Relaxed structures from a DFT study of these cases:
- an O vacancy with added NH near the interface of amorphous HfO2 on amorphous InGa3Zn2O8
- an O vacancy near the interface of amorphous HfO2 on amorphous InGa3Zn2O8

They can include metastable forms and reference structures, such as a clean host or a free molecule. Learned potentials proposed many of the starting structures, and made any amorphous part.

A periodic cell (Ga30HHf40In10NO159Zn20, charge +2), relaxed in r2SCAN:
261
Lattice="11 0 0 0 11 0 0 0 25.96" pbc="T T T"
O 6.273 8.444 0.013
Ga 0.873 4.836 0.213
O 0.637 1.333 0.38
Ga 1.819 9.368 0.562
O 4.527 5.743 0.749
O 4.292 10.996 0.661
O 10.294 5.833 0.948
O 0.501 8.103 0.862
O 3.45 8.468 0.921
Zn 4.798 1.89 0.998
In 9.752 2.447 1.091
O 7.736 9.976 1.308
Zn 7.311 0.862 1.707
O 1.85 5.531 1.68
O 7.194 5.873 1.707
Zn 7.104 7.987 1.769
In 9.825 9.818 1.815
O 1.081 10.392 1.947
Ga 1.432 1.316 2.122
O 6.253 2.628 2.14
Zn 5.74 4.58 2.099
Ga 4.52 9.782 2.093
O 3.184 2.044 2.173
Ga 0.535 6.797 2.281
O 9.047 7.792 2.321
O 0.621 3.065 2.357
O 9.363 0.871 2.459
Ga 8.914 5.631 2.523
In 3.486 6.775 2.481
O 8.93 3.743 2.55
Zn 2.661 3.854 2.705
O 5.253 8.09 2.849
O 5.798 0.068 2.964
O 1.738 7.877 3.168
O 4.266 4.907 3.385
O 3.382 10.179 3.495
Zn 7.59 2.876 3.619
O 10.61 5.825 3.562
Zn 4.089 1.026 3.692
Ga 1.539 9.686 3.731
Ga 0.187 4.094 3.864
O 10.335 9.662 3.981
O 1.2 0.79 4.052
O 8.192 6.082 4.273
Ga 6.777 10.674 4.449
In 10.113 0.822 4.484
In 9.082 7.975 4.473
O 1.916 4.278 4.573
Ga 5.478 7.91 4.697
O 7.127 8.911 4.69
O 8.05 1.002 4.914
O 3.487 6.905 4.873
O 10.27 2.993 5.018
O 6.645 3.581 5.091
O 3.719 2.012 5.24
Ga 3.487 5.058 5.166
Ga 7.227 5.225 5.522
O 1.648 9.356 5.597
O 5.905 6.464 5.709
O 5.902 0.274 5.957
In 1.932 1.302 5.981
Zn 5.104 2.92 6.139
Ga 2.776 8.046 6.1
O 4.592 8.722 6.327
O 9.753 7.94 6.444
O 10.85 0.372 6.538
Zn 0.018 9.368 6.64
Ga 7.491 1.141 6.738
Ga 10.482 3.438 6.78
O 4.115 4.542 6.844
Ga 4.755 10.419 7.074
O 1.092 2.697 7.301
O 10.543 5.176 7.317
O 7.941 5.255 7.251
O 3.059 0.082 7.372
Zn 5.687 7.286 7.392
O 9.13 2.349 7.544
O 6.344 2.354 7.551
Ga 9.144 6.655 7.6
O 2.071 7.448 7.695
O 8.35 10.81 7.785
Ga 9.979 0.678 8.193
Zn 0.966 5.918 8.243
O 7.423 7.695 8.244
In 7.727 3.645 8.595
O 0.398 9.874 8.644
O 5.788 10.445 8.59
Ga 4.278 4.7 8.755
Ga 7.456 9.482 8.83
Ga 2.21 10.374 8.848
O 4.598 6.678 8.878
Zn 1.866 2.676 8.97
Zn 5.526 1.532 9.151
O 3.842 2.913 9.163
O 10.213 6.973 9.2
Ga 2.888 7.429 9.418
O 3.479 9.215 9.525
O 6.075 4.636 9.64
O 2.426 5.503 9.585
O 2.012 0.8 9.959
O 10.018 1.096 10.043
O 7.247 2.055 10.025
Ga 10.722 8.735 9.984
O 8.941 9.431 10.129
In 6.379 6.689 10.156
O 8.916 4.22 10.326
O 6.413 8.877 10.476
Ga 9.57 5.921 10.645
O 1.363 7.861 10.573
Ga 4.857 9.936 10.639
O 1.291 3.19 10.743
O 4.911 0.752 10.791
Ga 8.39 0.984 10.978
Zn 0.589 0.429 11.151
In 3.378 2.05 11.17
O 8.183 6.918 11.207
Zn 7.308 3.51 11.394
Ga 1.938 4.894 11.36
O 10.984 5.285 11.631
Ga 7.928 8.876 11.649
In 10.423 3.087 11.824
O 3.602 4.046 11.801
O 0.088 9.623 11.804
O 5.168 6.684 11.874
O 7.659 10.8 12.177
O 4.414 9.4 12.34
O 8.535 2.241 12.407
Ga 1.14 8.068 12.45
Ga 4.816 5.102 12.582
O 2.101 6.313 12.772
O 2.909 1.075 12.935
O 0.098 1.258 12.858
O 6.38 4.117 12.996
Zn 5.604 8.132 13.157
O 10.583 7.459 13.344
O 7.499 8.376 13.341
O 1.069 3.71 13.357
H 7.123 4.589 13.443
Zn 10.317 10.413 13.393
Zn 3.367 10.279 13.578
Hf 0.148 5.531 13.769
N 9.261 4.601 13.957
O 2.106 8.611 14.031
Hf 7.334 0.743 14.063
Hf 1.658 2.015 14.132
O 4.265 5.244 14.357
Zn 8.86 7.593 14.401
Hf 3.091 6.896 14.668
O 8.829 10.619 14.661
O 5.633 1.889 14.87
O 4.851 7.893 14.941
O 9.47 5.75 15.044
O 0.303 10.515 15.073
O 6.132 10.46 15.216
O 8.45 2.023 15.268
O 1.449 5.781 15.318
Hf 5.133 3.756 15.402
O 3.007 10.77 15.429
O 3.061 2.882 15.478
O 0.57 1.933 15.839
O 6.926 4.694 15.801
Hf 8.843 3.907 15.907
Hf 9.919 0.733 16.052
O 7.978 7.821 16.134
Hf 1.5 9.389 16.138
Hf 4.688 0.533 16.29
Hf 6.16 8.684 16.368
O 2.643 7.593 16.605
O 10.874 7.929 16.703
O 10.882 4.177 16.917
Hf 1.826 2.95 17.185
Hf 0.816 6.204 17.221
O 5.026 4.007 17.331
O 4.721 9.752 17.482
O 9.961 10.33 17.503
O 5.446 7.17 17.608
O 6 1.179 17.682
O 3.44 1.704 17.825
O 9.545 1.874 17.774
O 8.382 4.289 17.836
Hf 9.046 8.416 17.8
Hf 6.738 5.519 17.915
O 2.023 10.032 17.896
O 7.332 9.567 17.966
O 2.165 4.774 18.052
Hf 3.647 8.035 18.44
O 1.002 1.768 18.63
O 8.149 6.788 18.729
Hf 5.202 2.731 18.928
Hf 10.083 3.664 18.902
O 10.743 5.717 18.929
O 1.656 7.436 18.981
Hf 10.14 0.472 19.186
Hf 2.661 0.43 19.336
Hf 6.535 10.975 19.316
O 6.135 4.615 19.581
O 10.12 8.339 19.555
O 3.842 6.395 19.686
O 6.938 2.034 19.848
O 4.63 0.895 19.978
Hf 1.8 5.573 20.02
O 3.381 9.398 20.011
O 8.459 10.778 20.102
O 0.761 10.731 20.177
O 0.757 3.867 20.34
O 8.908 4.49 20.325
O 9.869 2.077 20.419
O 4.103 3.418 20.489
Hf 9.444 6.464 20.496
Hf 0.889 8.728 20.546
O 6.187 9.771 20.949
O 2.36 1.532 21.133
Hf 7.574 3.286 21.296
Hf 4.748 5.304 21.262
O 0.417 6.734 21.297
O 8.06 7.679 21.342
Hf 0.555 2.237 21.529
O 2.68 5.583 21.813
Hf 8.15 9.619 21.831
Hf 4.394 9.039 21.874
O 5.294 7.181 22.017
O 10.316 9.401 21.954
Hf 4.176 2.004 22.078
O 6.642 4.918 22.065
O 2.299 8.428 22.087
O 6.197 2.152 22.507
O 9.138 5.744 22.531
O 4.241 10.952 22.528
O 8.696 2.801 22.91
O 4.249 3.979 22.951
Hf 7.245 6.702 23.002
O 0.493 3.447 23.109
Hf 1.653 6.775 23.129
O 0.447 0.92 23.23
O 7.175 8.749 23.476
O 8.722 10.749 23.48
Hf 9.692 4.335 23.843
Hf 10.711 10.136 23.771
O 3.182 1.703 24.022
O 0.389 8.203 24.008
O 4.261 8.907 24.012
Hf 7.1 2.22 24.408
O 3.105 6.367 24.447
O 0.312 5.778 24.511
O 5.798 5.985 24.49
Hf 3.941 10.843 24.572
O 6.085 0.321 24.682
Hf 1.28 2.172 24.674
Hf 4.151 4.498 24.845
O 8.437 6.707 24.789
O 8.048 3.962 25.023
O 1.921 10.301 24.953
Hf 7.524 9.978 25.149
O 5.438 3.012 25.417
Hf 10.204 7.348 25.415
Hf 4.644 7.47 25.391
O 10.684 3.489 25.514
O 2.336 3.813 25.488
O 9.637 9.432 25.501
Zn 7.232 5.495 25.815
O 8.22 1.301 25.867

A periodic cell (Ga30HHf40In10NO159Zn20, charge +3, net moment 1 μB), relaxed in r2SCAN:
261
Lattice="11 0 0 0 11 0 0 0 25.96" pbc="T T T"
O 6.369 8.355 0.032
Ga 0.892 4.81 0.216
O 0.636 1.304 0.383
Ga 1.84 9.323 0.557
O 4.567 5.711 0.734
O 4.331 10.973 0.663
O 0.487 8.087 0.884
O 3.486 8.428 0.894
Zn 4.771 1.886 0.975
O 10.291 5.819 0.982
In 9.76 2.404 1.103
O 7.651 9.959 1.3
Zn 7.254 0.849 1.718
O 1.868 5.497 1.682
O 7.219 5.834 1.699
Zn 7.098 7.898 1.784
In 9.857 9.769 1.805
O 1.115 10.362 1.945
Ga 1.438 1.288 2.125
Zn 5.734 4.554 2.08
Ga 4.534 9.76 2.09
O 3.188 2.024 2.183
O 6.236 2.599 2.153
Ga 0.56 6.754 2.292
O 8.979 7.813 2.32
O 9.319 0.785 2.446
O 0.612 3.027 2.384
In 3.514 6.755 2.448
Ga 8.929 5.558 2.533
O 8.9 3.676 2.561
Zn 2.675 3.834 2.723
O 5.277 8.07 2.847
O 5.824 0.058 2.987
O 1.768 7.845 3.157
O 4.282 4.908 3.393
O 3.407 10.149 3.501
O 10.607 5.794 3.569
Zn 4.085 1.005 3.706
Zn 7.568 2.832 3.66
Ga 1.554 9.655 3.73
Ga 0.207 4.064 3.897
O 10.338 9.608 3.962
O 1.187 0.747 4.056
O 8.183 6.04 4.269
In 10.096 0.768 4.487
In 9.062 7.945 4.488
Ga 6.766 10.647 4.5
O 1.936 4.293 4.572
Ga 5.453 7.883 4.717
O 7.109 8.882 4.716
O 8.031 0.993 4.925
O 3.511 6.933 4.889
O 10.276 2.948 5.023
O 6.635 3.533 5.146
Ga 3.5 5.083 5.176
O 3.691 1.961 5.266
Ga 7.223 5.192 5.54
O 1.65 9.352 5.597
O 5.896 6.427 5.715
O 5.891 0.259 6.003
In 1.904 1.231 6.006
Ga 2.792 8.063 6.134
Zn 5.052 2.904 6.167
O 9.748 7.908 6.448
O 4.605 8.717 6.377
O 10.799 0.316 6.538
Zn 0.032 9.317 6.673
Ga 7.46 1.167 6.762
Ga 10.455 3.397 6.791
O 4.078 4.529 6.861
Ga 4.752 10.413 7.137
O 1.052 2.626 7.323
O 10.528 5.144 7.288
O 7.921 5.231 7.275
O 3.043 0.046 7.414
Zn 5.681 7.237 7.409
O 9.059 2.328 7.529
O 6.273 2.345 7.607
Ga 9.116 6.639 7.613
O 2.052 7.473 7.713
O 8.28 10.783 7.779
Ga 9.914 0.637 8.178
Zn 0.946 5.914 8.201
O 7.399 7.684 8.244
In 7.697 3.639 8.645
O 0.4 9.835 8.661
O 5.735 10.493 8.7
Ga 4.223 4.689 8.779
O 4.564 6.674 8.891
Ga 7.453 9.456 8.862
Ga 2.198 10.353 8.902
Zn 1.81 2.623 9.007
Zn 5.419 1.611 9.223
O 3.802 2.883 9.218
O 10.202 6.923 9.192
Ga 2.863 7.422 9.45
O 2.389 5.489 9.547
O 6.022 4.636 9.642
O 3.465 9.208 9.616
O 1.97 0.785 9.993
O 9.919 1.051 9.997
Ga 10.723 8.684 9.994
O 7.159 2.042 10.056
O 8.95 9.345 10.111
In 6.315 6.681 10.204
O 8.874 4.178 10.385
O 6.423 8.864 10.499
Ga 9.546 5.892 10.642
O 1.347 7.848 10.61
Ga 4.894 9.966 10.62
O 1.188 3.184 10.74
O 4.822 0.806 10.867
Ga 8.344 0.982 11.007
Zn 0.487 0.38 11.099
O 8.144 6.871 11.208
In 3.216 2.062 11.332
Ga 1.834 4.906 11.31
Zn 7.106 3.484 11.454
O 10.983 5.358 11.641
Ga 7.977 8.825 11.673
O 3.475 4.107 11.773
In 10.29 3.154 11.891
O 5.006 6.823 11.869
O 0.016 9.575 11.86
O 7.717 10.714 12.171
O 4.619 9.635 12.44
O 8.309 2.209 12.465
Ga 4.688 5.185 12.546
Ga 1.087 8.072 12.514
O 10.824 1.23 12.683
O 2.059 6.345 12.835
O 6.228 4.25 12.904
O 2.605 0.977 12.979
Zn 5.666 8.173 13.177
H 8.331 4.783 13.348
O 0.954 3.636 13.37
O 10.547 7.407 13.449
O 7.572 8.282 13.38
Zn 10.206 10.448 13.409
N 9.218 4.403 13.693
Zn 3.381 10.313 13.686
Hf 0.254 5.507 13.843
Hf 7.206 0.765 14.038
O 2.091 8.692 14.036
Hf 1.236 1.819 14.203
O 5.467 1.955 14.41
O 4.311 5.306 14.402
Zn 8.917 7.499 14.568
Hf 3.161 6.995 14.723
O 8.769 10.603 14.69
O 4.903 8.038 14.939
Hf 5.691 3.933 14.955
O 0.439 10.947 15.091
O 10.587 2.355 15.348
O 1.658 5.706 15.328
O 6.025 10.644 15.298
O 8.045 2.047 15.383
O 2.566 2.369 15.62
O 10.082 5.731 15.564
O 3.215 10.658 15.601
O 7.204 4.91 15.726
Hf 9.174 3.848 15.867
Hf 9.658 0.775 16.091
Hf 4.567 1.119 16.115
O 7.928 7.735 16.23
Hf 1.501 9.551 16.227
Hf 6.169 8.884 16.459
O 2.658 7.732 16.594
O 4.96 3.31 16.692
O 10.948 8.031 16.652
O 0.12 3.998 17.089
Hf 0.718 6.163 17.072
Hf 1.959 3.051 17.387
O 5.454 7.171 17.47
O 10.28 10.362 17.474
O 5.934 1.097 17.614
O 8.591 4.358 17.698
Hf 7.027 5.784 17.672
Hf 9.206 8.506 17.761
O 7.594 9.78 17.781
O 9.429 1.822 17.863
O 3.467 1.764 18.006
O 2.293 4.945 18.036
O 5.025 9.623 18.038
O 2.162 10.044 17.968
Hf 3.692 8.057 18.439
O 0.961 1.745 18.581
Hf 5.322 2.783 18.741
O 8.295 6.908 18.732
Hf 10.111 3.615 18.909
O 10.789 5.742 18.897
O 6.058 4.695 18.98
O 1.675 7.521 19.019
Hf 10.153 0.432 19.219
Hf 6.465 10.91 19.233
Hf 2.725 0.423 19.41
O 10.186 8.446 19.551
O 3.876 6.472 19.72
O 6.971 2.058 19.771
O 4.693 0.897 20.042
Hf 1.802 5.652 19.957
O 3.285 9.408 20.133
O 8.44 10.758 20.097
O 8.88 4.506 20.239
O 0.801 10.795 20.25
O 0.8 3.876 20.287
O 4.306 3.435 20.413
O 9.868 2.079 20.476
Hf 9.506 6.466 20.458
Hf 0.993 8.773 20.557
O 6.202 9.721 20.956
O 2.41 1.633 21.133
Hf 4.731 5.308 21.201
Hf 7.696 3.186 21.269
O 0.437 6.773 21.296
O 8.108 7.66 21.322
Hf 0.587 2.274 21.539
O 6.673 4.881 21.824
O 2.682 5.564 21.779
Hf 8.167 9.604 21.797
Hf 4.421 9.022 21.879
Hf 4.269 1.987 21.985
O 5.335 7.15 22.044
O 10.325 9.426 21.971
O 2.321 8.412 22.187
O 6.277 2.127 22.501
O 9.16 5.658 22.456
O 4.242 10.942 22.526
O 4.284 3.955 22.899
Hf 7.27 6.629 22.913
O 8.734 2.78 22.967
O 0.499 3.461 23.13
Hf 1.655 6.747 23.111
O 0.469 0.911 23.229
O 7.251 8.661 23.492
O 8.706 10.748 23.488
Hf 10.712 10.129 23.768
Hf 9.678 4.358 23.894
O 3.199 1.703 24.036
O 0.364 8.179 24.02
O 4.344 8.904 24.032
Hf 7.125 2.164 24.395
O 3.145 6.343 24.429
O 0.34 5.767 24.547
O 5.84 5.921 24.453
Hf 3.94 10.846 24.558
O 6.092 0.286 24.658
Hf 1.294 2.159 24.669
O 8.519 6.501 24.716
Hf 4.164 4.44 24.79
O 1.942 10.265 24.956
O 8.065 3.865 25.1
Hf 7.523 9.939 25.091
Hf 4.676 7.417 25.341
O 5.454 2.974 25.4
Hf 10.199 7.32 25.418
O 10.697 3.471 25.542
O 2.356 3.798 25.487
O 9.603 9.396 25.527
Zn 7.229 5.432 25.802
O 8.192 1.21 25.93

A periodic cell (Ga30HHf40In10NO159Zn20, charge +3, net moment 1 μB), relaxed in r2SCAN:
261
Lattice="11 0 0 0 11 0 0 0 25.96" pbc="T T T"
O 6.327 8.427 0.038
Ga 0.878 4.836 0.195
O 0.63 1.325 0.39
Ga 1.819 9.355 0.555
O 4.545 5.747 0.744
O 4.312 10.995 0.659
O 0.459 8.124 0.89
O 3.456 8.458 0.903
Zn 4.761 1.904 0.973
O 10.278 5.842 0.965
In 9.761 2.421 1.1
O 7.658 9.99 1.29
Zn 7.25 0.875 1.707
O 1.847 5.516 1.667
O 7.201 5.852 1.691
Zn 7.086 7.92 1.766
In 9.847 9.783 1.803
O 1.098 10.383 1.951
Ga 1.427 1.301 2.135
O 6.234 2.611 2.138
Zn 5.723 4.568 2.072
Ga 4.516 9.777 2.084
O 3.175 2.037 2.18
Ga 0.543 6.771 2.282
O 8.961 7.828 2.314
O 9.309 0.803 2.446
O 0.596 3.037 2.388
O 8.894 3.699 2.545
Ga 8.915 5.582 2.518
In 3.496 6.767 2.453
Zn 2.644 3.849 2.701
O 5.262 8.086 2.837
O 5.811 0.071 2.972
O 1.749 7.858 3.154
O 4.261 4.9 3.37
O 3.392 10.166 3.499
Zn 7.568 2.85 3.647
O 10.593 5.81 3.559
Zn 4.08 1.021 3.703
Ga 1.541 9.667 3.729
Ga 0.178 4.075 3.896
O 10.319 9.616 3.966
O 1.171 0.758 4.064
O 8.172 6.05 4.255
In 10.084 0.771 4.497
In 9.048 7.95 4.486
Ga 6.752 10.651 4.481
O 1.909 4.301 4.56
Ga 5.448 7.889 4.702
O 7.101 8.889 4.704
O 8.022 0.981 4.932
O 3.503 6.917 4.861
O 10.236 2.961 5.018
O 6.606 3.551 5.105
Ga 3.491 5.063 5.147
O 3.683 1.984 5.256
Ga 7.214 5.192 5.521
O 1.625 9.336 5.591
O 5.905 6.443 5.707
O 5.869 0.242 5.986
In 1.904 1.25 6.002
Ga 2.774 8.046 6.101
Zn 5.062 2.897 6.166
O 4.579 8.708 6.344
O 9.714 7.901 6.462
O 10.805 0.31 6.554
Zn 0.013 9.304 6.673
Ga 7.446 1.12 6.766
Ga 10.419 3.38 6.793
O 4.076 4.539 6.829
Ga 4.738 10.395 7.129
O 7.946 5.191 7.239
O 1.046 2.661 7.294
O 10.525 5.134 7.299
O 3.025 0.033 7.394
Zn 5.646 7.241 7.392
O 9.059 2.291 7.544
O 6.284 2.311 7.587
Ga 9.118 6.6 7.608
O 2.019 7.446 7.676
O 8.283 10.738 7.782
Zn 1.02 5.824 8.111
Ga 9.903 0.608 8.19
O 7.37 7.618 8.293
In 7.667 3.616 8.63
Ga 4.227 4.692 8.739
O 0.352 9.803 8.68
O 5.743 10.379 8.662
Ga 7.414 9.415 8.838
O 4.515 6.695 8.861
Ga 2.165 10.349 8.875
Zn 1.818 2.633 8.973
Zn 5.399 1.632 9.225
O 3.771 2.923 9.181
O 10.119 6.916 9.236
Ga 2.817 7.42 9.422
O 6.02 4.678 9.543
O 2.378 5.487 9.534
O 3.412 9.195 9.594
O 1.911 0.783 9.949
O 9.865 0.986 10.024
Ga 10.692 8.655 10.028
O 7.104 2.168 10.124
In 6.255 6.687 10.162
O 8.895 9.269 10.163
O 9.018 4.055 10.301
O 6.404 8.833 10.524
Ga 9.644 5.76 10.6
O 1.316 7.813 10.617
Ga 4.827 9.939 10.649
O 1.222 3.167 10.732
O 4.751 0.756 10.787
Ga 8.287 1.114 11.009
Zn 0.464 0.342 11.078
In 3.216 2.023 11.284
Ga 1.891 4.883 11.295
O 8.039 6.321 11.312
Zn 7.311 3.655 11.539
O 0.051 5.325 11.661
Ga 7.86 9.154 11.701
O 3.494 4.052 11.787
In 10.389 3.106 11.89
O 5.066 6.672 11.886
O 0.009 9.555 11.876
H 7.957 6.859 12.172
O 7.525 10.888 12.179
O 4.56 9.455 12.406
O 8.405 2.242 12.516
Ga 1.107 8.044 12.513
Ga 4.742 5.054 12.59
O 10.926 1.211 12.702
O 2.11 6.323 12.853
O 2.682 0.963 12.987
O 6.259 4.117 13.01
O 7.675 8.03 13.109
Zn 5.67 8.07 13.156
O 1.04 3.608 13.398
O 10.57 7.344 13.409
Zn 10.292 10.464 13.443
Zn 3.41 10.251 13.625
N 9.381 4.23 13.732
Hf 0.348 5.479 13.857
Hf 7.209 0.892 14.104
O 2.066 8.644 14.062
Hf 1.336 1.792 14.214
O 4.354 5.276 14.444
Zn 9.014 7.47 14.556
O 8.781 10.705 14.62
O 5.479 2.029 14.722
Hf 3.202 6.97 14.728
O 4.96 7.977 14.945
Hf 5.801 4.027 15.09
O 0.469 10.933 15.1
O 6.065 10.63 15.273
O 8.112 2.116 15.434
O 10.712 2.372 15.415
O 1.714 5.672 15.365
O 3.223 10.558 15.54
O 2.7 2.344 15.629
O 10.144 5.735 15.557
O 7.37 5.049 15.695
Hf 9.209 3.896 15.947
Hf 9.708 0.807 16.087
O 8.007 7.948 16.075
Hf 4.541 0.932 16.186
Hf 1.5 9.496 16.206
Hf 6.177 8.862 16.437
O 2.692 7.713 16.599
O 10.968 8.025 16.659
O 5.383 3.944 17.058
O 0.084 4.032 17.146
Hf 0.743 6.173 17.102
Hf 1.925 3.046 17.344
O 5.515 7.198 17.548
O 10.208 10.35 17.455
O 5.966 1.201 17.613
Hf 9.159 8.481 17.748
O 8.501 4.267 17.784
Hf 6.877 5.61 17.799
O 9.486 1.828 17.867
O 4.93 9.746 17.872
O 7.526 9.714 17.867
O 2.158 10.066 17.928
O 3.542 1.87 17.966
O 2.296 4.912 18.042
Hf 3.697 8.092 18.439
O 1.038 1.698 18.532
O 8.272 6.845 18.656
Hf 5.331 2.835 18.828
O 10.79 5.749 18.919
Hf 10.102 3.625 18.968
O 1.681 7.519 18.998
Hf 10.158 0.41 19.211
Hf 6.472 10.963 19.227
Hf 2.734 0.451 19.37
O 6.147 4.741 19.447
O 10.17 8.438 19.541
O 3.88 6.485 19.704
O 6.977 2.076 19.802
O 4.688 0.926 20.019
Hf 1.823 5.645 19.966
O 3.308 9.427 20.098
O 8.437 10.793 20.088
O 0.819 10.78 20.216
O 0.829 3.86 20.284
O 8.921 4.524 20.326
O 9.927 2.058 20.449
O 4.221 3.447 20.443
Hf 9.496 6.508 20.459
Hf 0.988 8.771 20.541
O 6.188 9.752 20.915
O 2.406 1.591 21.124
Hf 4.777 5.331 21.196
Hf 7.618 3.273 21.29
O 0.437 6.781 21.288
O 8.082 7.689 21.31
Hf 0.602 2.262 21.543
O 2.697 5.601 21.78
Hf 8.151 9.636 21.781
Hf 4.421 9.046 21.872
O 10.313 9.443 21.95
Hf 4.238 2.013 22.012
O 6.668 4.915 22.008
O 5.33 7.185 22.032
O 2.318 8.439 22.158
O 6.248 2.153 22.508
O 9.171 5.751 22.516
O 4.257 10.961 22.527
O 8.724 2.805 22.92
O 4.271 3.977 22.914
Hf 7.265 6.693 22.956
O 0.51 3.47 23.121
Hf 1.657 6.774 23.103
O 0.464 0.929 23.232
O 7.19 8.741 23.463
O 8.704 10.773 23.47
Hf 9.701 4.351 23.847
Hf 10.702 10.146 23.754
O 3.191 1.717 24.022
O 0.369 8.207 24.01
O 4.313 8.922 24.027
Hf 7.106 2.212 24.396
O 3.123 6.373 24.442
O 0.324 5.789 24.53
O 5.814 5.976 24.477
Hf 3.936 10.861 24.558
O 6.086 0.33 24.669
Hf 1.292 2.171 24.679
Hf 4.154 4.483 24.794
O 8.449 6.665 24.77
O 8.068 3.928 25.047
O 1.93 10.3 24.956
Hf 7.521 9.98 25.08
O 5.448 3.015 25.407
Hf 10.194 7.349 25.408
Hf 4.651 7.454 25.36
O 10.688 3.487 25.527
O 2.348 3.816 25.482
O 9.605 9.438 25.512
Zn 7.232 5.47 25.792
O 8.191 1.26 25.914
